Relaxed structures from a DFT study of the gas-phase reaction Hf(CH3)2Cp2 + Si(OH)(OSiH3)3 → Hf(OSi(OSiH3)3)(CH3)Cp2 + CH4; second reactant: a molecular model of a lone silanol, surface modeled: silica

They can include metastable forms and fragments. Learned potentials proposed many of the starting structures.

A free molecule (11 C, 22 H, 1 Hf, 4 O and 4 Si atoms, singlet), relaxed in ωB97X-D3(BJ):
42
pbc="F F F"
Hf 0.008 0.983 -0.53
C 2.248 0.836 -0.771
H 2.717 1.721 -1.235
H 2.504 -0.034 -1.4
H 2.741 0.689 0.205
C 0.747 2.978 0.828
H 1.672 3.479 0.545
C -0.545 3.273 0.34
H -0.797 4.055 -0.375
C -1.46 2.362 0.939
H -2.537 2.329 0.778
C -0.727 1.535 1.829
H -1.137 0.733 2.441
C 0.633 1.898 1.746
H 1.452 1.424 2.284
C -1.672 0.277 -2.257
H -2.462 -0.399 -1.927
C -1.713 1.691 -2.214
H -2.554 2.297 -1.879
C -0.466 2.18 -2.688
H -0.178 3.227 -2.783
C 0.336 1.064 -3.033
H 1.352 1.104 -3.423
C -0.405 -0.11 -2.76
H -0.05 -1.134 -2.873
O -0.251 -0.878 0.132
Si -0.137 -1.895 1.364
O -1.592 -2.026 2.09
Si -3.073 -1.785 1.424
H -3.185 -2.486 0.117
H -4.095 -2.306 2.362
H -3.313 -0.334 1.197
O 0.928 -1.412 2.493
Si 2.554 -1.595 2.64
H 3.132 -0.29 3.051
H 2.857 -2.611 3.678
H 3.152 -2.01 1.346
O 0.34 -3.348 0.792
Si 0.668 -3.766 -0.765
H 1.755 -2.92 -1.323
H -0.541 -3.613 -1.616
H 1.096 -5.185 -0.769

The reactants' complex (12 C, 26 H, 1 Hf, 4 O and 4 Si atoms, singlet), relaxed in ωB97X-D3(BJ):
47
pbc="F F F"
Hf 0.32 1.798 -0.873
C 1.519 3.504 -1.75
H 1.887 3.25 -2.759
H 0.936 4.437 -1.85
H 2.402 3.746 -1.132
C 2.047 0.318 -0.814
H 2.258 -0.289 0.083
H 2.255 -0.299 -1.704
H 2.836 1.099 -0.805
C -0.522 0.165 -2.612
H -0.024 -0.794 -2.736
C -1.587 0.432 -1.715
H -2.038 -0.288 -1.032
C -1.965 1.792 -1.884
H -2.765 2.305 -1.352
C -1.118 2.365 -2.861
H -1.135 3.401 -3.2
C -0.22 1.36 -3.305
H 0.57 1.49 -4.043
C 0.512 3.428 1.041
H 1 4.383 0.861
C 1.142 2.238 1.472
H 2.205 2.113 1.677
C 0.152 1.225 1.576
H 0.32 0.197 1.891
C -1.087 1.788 1.196
H -2.043 1.268 1.16
C -0.864 3.149 0.849
H -1.62 3.86 0.516
O 0.285 -2.203 -0.522
H 0.735 -1.35 -0.623
Si -0.396 -2.558 0.908
O 0.588 -2.21 2.157
Si 2.078 -2.698 2.656
H 2.551 -3.83 1.818
H 1.993 -3.123 4.074
H 3.021 -1.559 2.533
O -0.732 -4.142 0.888
Si -0.449 -5.392 -0.145
H -0.957 -6.625 0.504
H -1.163 -5.173 -1.428
H 1.006 -5.528 -0.403
O -1.757 -1.702 1.136
Si -2.803 -1.411 2.369
H -3.842 -0.485 1.854
H -2.094 -0.777 3.507
H -3.438 -2.675 2.817
